Relaxed structures: In0.75Ga0.25As/In0.1875Al0.75Ga0.0625As0.625Sb0.375 on InP(001)

Each layer is strained to the substrate's lattice, and an alloy is one quasirandom cell.

A superlattice of the two layers (Al17As39Ga7In24Sb9), relaxed in r2SCAN:
96
Lattice="8.3226 0 0 0 8.3226 0 0 0 36.0865" pbc="T T T"
Ga 4.134 4.182 0.62
In 4.157 8.293 0.597
In 0.028 4.201 0.824
In 8.315 8.273 0.881
As 6.083 4.167 2.143
As 2.246 4.206 2.21
As 2.167 8.279 2.293
As 6.145 8.313 2.28
In 2.177 2.1 3.769
In 6.145 2.115 3.774
In 6.144 6.204 3.794
In 2.186 6.222 3.887
As 8.321 2.095 5.203
As 8.294 6.23 5.27
As 4.162 2.087 5.481
As 4.207 6.236 5.554
In 8.291 0.028 6.802
In 8.293 4.135 6.809
Ga 4.183 0.029 6.868
Ga 4.181 4.134 6.872
As 2.162 4.158 8.234
As 2.169 0.002 8.251
As 6.153 4.065 8.333
As 6.144 0.099 8.35
In 2.128 2.094 9.81
Ga 6.182 2.095 9.806
In 2.144 6.227 9.807
In 6.188 6.233 9.814
As 8.218 2.086 11.187
As 0.007 6.244 11.289
As 4.256 2.162 11.351
As 4.164 6.156 11.457
In 8.31 0.033 12.804
Ga 4.193 4.131 12.838
In 8.298 4.134 12.814
In 4.175 0.028 12.886
As 2.181 4.115 14.256
As 6.148 4.153 14.321
As 2.054 0.04 14.397
As 6.272 0.003 14.414
In 2.105 6.195 15.847
In 6.23 2.097 15.94
In 6.227 6.22 15.929
In 2.103 2.127 15.961
As 0.031 6.133 17.446
As 8.316 2.183 17.515
As 4.137 6.263 17.497
As 4.178 2.062 17.558
Al 4.225 4.183 18.809
Al 8.261 4.185 18.919
Al 4.157 8.303 18.898
In 0.041 8.295 18.953
As 6.19 4.276 20.252
As 6.124 8.224 20.333
Sb 2.142 4.162 20.408
As 2.237 8.318 20.44
In 6.143 2.109 21.747
Al 6.111 6.231 21.758
Ga 2.238 1.984 21.891
Al 2.242 6.347 21.902
Sb 8.295 6.211 23.235
Sb 0.074 2.108 23.326
As 4.141 2.048 23.439
As 4.222 6.275 23.368
Al 4.162 4.173 24.715
Al 4.251 8.312 24.843
Al 0.02 4.187 24.88
In 8.202 8.293 25.026
Sb 2.14 4.174 26.403
Sb 6.199 4.157 26.382
Sb 2.193 8.317 26.499
As 6.076 8.321 26.504
Al 6.189 1.997 27.923
Al 6.183 6.32 27.919
Al 2.111 2.109 28.036
Al 2.113 6.219 28.035
As 8.275 2.124 29.29
As 8.284 6.196 29.264
As 4.193 2.061 29.395
As 4.179 6.261 29.383
Al 4.257 4.168 30.689
Al 8.205 4.174 30.672
Al 4.161 8.315 30.782
In 0.018 8.307 30.86
As 6.221 4.254 32.122
Sb 2.082 4.162 32.163
As 6.103 8.235 32.248
As 2.238 0.007 32.316
Al 6.113 6.207 33.628
Ga 2.202 2.043 33.715
In 6.15 2.122 33.663
Al 2.207 6.302 33.713
Sb 8.298 6.263 35.092
Sb 0.094 2.051 35.22
As 4.179 6.133 35.166
As 4.088 2.179 35.264
